Relaxed structures: BaRhO6I

Films of BaRhO6I with (11-20) faces were cut to different thicknesses. Each has the bulk's composition, and bare surfaces. Indices refer to the conventional cell of the ordered crystal (P312). The in-plane lattice was held at the bulk's, and all atoms relaxed.

BaRhO6I (P312), relaxed in PBEsol (VASP):
{"group": "P312", "cell": {"a": 5.237, "c": 5.734}, "sites": [["Ba", "1a", 0, 0, 0], ["I", "1f", "2/3", "1/3", 0.5], ["O", "6l", 0.3767, 0.009, 0.6886], ["Rh", "1d", "1/3", "2/3", 0.5]]}

The (11-20) surface of BaRhO6I (P312), 5.2 Å film, relaxed in r2SCAN (VASP):
18
Lattice="5.7931 0 0 0 9.0661 0 0 0 17.6382" pbc="T T F"
O 3.962 2.638 6.712
O 4.642 6.344 6.743
I 3.359 7.576 7.089
O 4.531 0 7.219
O 2.017 0.261 7.697
Rh 3.337 1.507 7.929
Ba 5.576 4.273 8.006
O 1.678 6.235 8.074
O 2.131 2.898 8.658
O 3.662 7.431 8.98
O 4.115 1.701 9.564
Ba 0.217 8.806 9.632
Rh 2.456 6.04 9.71
O 3.776 4.794 9.941
O 1.262 4.533 10.42
I 2.434 3.043 10.55
O 1.151 1.811 10.895
O 1.831 7.171 10.926

The (11-20) surface of BaRhO6I (P312), 5.2 Å film, relaxed in PBEsol (VASP):
18
Lattice="5.7336 0 0 0 9.0706 0 0 0 17.6382" pbc="T T F"
O 4.764 6.419 6.621
O 3.923 2.673 6.866
I 3.424 7.592 7.041
O 4.553 0.067 7.305
O 2.037 0.177 7.721
O 1.8 6.192 7.939
Rh 3.277 1.484 8.018
Ba 5.52 4.356 7.977
O 1.971 2.787 8.693
O 3.763 7.322 8.946
Rh 2.457 6.02 9.62
O 3.934 1.657 9.699
Ba 0.214 8.891 9.661
O 3.697 4.713 9.917
O 1.181 4.602 10.334
I 2.309 3.056 10.597
O 1.811 7.209 10.772
O 0.97 1.884 11.017

The (11-20) surface of BaRhO6I (P312), 7.9 Å film, relaxed in r2SCAN (VASP):
27
Lattice="5.7931 0 0 0 9.0661 0 0 0 20.2566" pbc="T T F"
O 2.268 2.514 6.315
O 4.309 6.348 6.727
O 3.815 0.067 6.906
I 2.912 7.404 7.263
Ba 0.07 4.474 7.423
Rh 2.648 1.441 7.657
O 1.554 0.043 8.036
O 1.764 6.204 8.449
O 1.559 2.824 8.851
O 3.904 1.883 8.994
O 3.737 7.589 9.024
O 3.848 4.532 9.263
I 2.897 3.169 10.128
Rh 2.897 6.154 10.128
Ba 0 8.827 10.128
O 1.945 4.532 10.994
O 2.056 7.589 11.233
O 1.889 1.883 11.262
O 4.234 2.824 11.405
O 4.029 6.204 11.807
O 4.239 0.043 12.22
Rh 3.145 1.441 12.6
Ba 5.723 4.474 12.834
I 2.881 7.404 12.994
O 1.978 0.067 13.351
O 1.484 6.348 13.529
O 3.526 2.514 13.942

The (11-20) surface of BaRhO6I (P312), 7.9 Å film, relaxed in PBEsol (VASP):
27
Lattice="5.7336 0 0 0 9.0706 0 0 0 20.2566" pbc="T T F"
O 2.163 2.469 6.3
O 4.347 6.371 6.726
O 3.793 0.087 6.88
I 2.913 7.409 7.251
Ba 0.085 4.485 7.465
Rh 2.613 1.433 7.649
O 1.584 9.068 8.063
O 1.775 6.191 8.45
O 1.497 2.741 8.826
O 3.915 1.919 8.886
O 3.745 7.579 9.065
O 3.842 4.61 9.293
I 2.867 3.177 10.128
Rh 2.867 6.168 10.128
Ba 0 8.92 10.128
O 1.891 4.61 10.964
O 1.989 7.579 11.192
O 1.819 1.919 11.37
O 4.236 2.741 11.431
O 3.958 6.191 11.807
O 4.15 9.068 12.193
Rh 3.12 1.433 12.608
Ba 5.649 4.485 12.792
I 2.821 7.409 13.006
O 1.941 0.087 13.376
O 1.386 6.371 13.531
O 3.57 2.469 13.956

The (11-20) surface of BaRhO6I (P312), 10.5 Å film, relaxed in r2SCAN (VASP):
36
Lattice="5.7931 0 0 0 9.0661 0 0 0 22.8751" pbc="T T F"
O 3.31 2.543 6.411
O 4.515 6.311 6.821
O 4.275 9.046 7.163
I 3.128 7.412 7.252
Ba 5.771 4.325 7.579
O 1.821 0.159 7.813
Rh 3.098 1.445 7.772
O 1.846 6.172 8.269
O 1.829 2.808 8.699
O 3.732 7.523 9.1
O 4.121 1.904 9.275
O 3.866 4.523 9.442
Ba 0.057 8.955 9.755
Rh 2.769 6.102 10.057
I 2.848 3.134 10.261
O 1.722 4.499 10.868
O 1.93 1.723 11.103
O 1.775 7.543 11.112
O 4.019 3.01 11.764
O 3.864 6.256 11.773
O 4.072 9.033 12.007
I 2.946 7.667 12.614
Rh 3.025 1.569 12.818
Ba 5.736 4.421 13.12
O 1.927 9.056 13.433
O 1.672 6.437 13.601
O 2.061 2.99 13.775
O 3.964 7.341 14.176
O 3.947 1.639 14.606
O 3.972 4.692 15.062
Rh 2.695 5.978 15.104
Ba 0.023 8.858 15.296
I 2.665 2.879 15.623
O 1.518 4.513 15.712
O 1.278 1.778 16.054
O 2.483 7.076 16.464

The (11-20) surface of BaRhO6I (P312), 10.5 Å film, relaxed in PBEsol (VASP):
36
Lattice="5.7336 0 0 0 9.0706 0 0 0 22.8751" pbc="T T F"
O 2.761 2.473 6.338
O 4.506 6.35 6.743
O 4.144 0.037 7.093
I 3.082 7.417 7.214
Ba 0.034 4.408 7.604
Rh 2.92 1.429 7.736
O 1.769 0.038 7.928
O 1.846 6.135 8.271
O 1.682 2.737 8.745
O 4.077 1.942 9.104
O 3.745 7.502 9.081
O 3.822 4.567 9.394
Ba 0.009 9.041 9.825
Rh 2.758 6.111 10.034
I 2.81 3.129 10.258
O 1.694 4.568 10.844
O 1.74 7.51 11.035
O 1.89 1.706 11.174
O 3.844 6.241 11.701
O 3.994 2.975 11.84
O 4.039 0.032 12.031
I 2.924 7.664 12.617
Rh 2.975 1.576 12.841
Ba 5.725 4.505 13.05
O 1.911 0.032 13.481
O 1.989 2.967 13.794
O 1.656 6.477 13.771
O 4.052 7.272 14.13
O 3.888 1.6 14.604
O 3.965 4.573 14.947
Rh 2.814 5.964 15.14
Ba 5.699 8.943 15.271
I 2.652 2.881 15.661
O 1.589 4.573 15.782
O 1.228 1.815 16.133
O 2.972 7.008 16.537
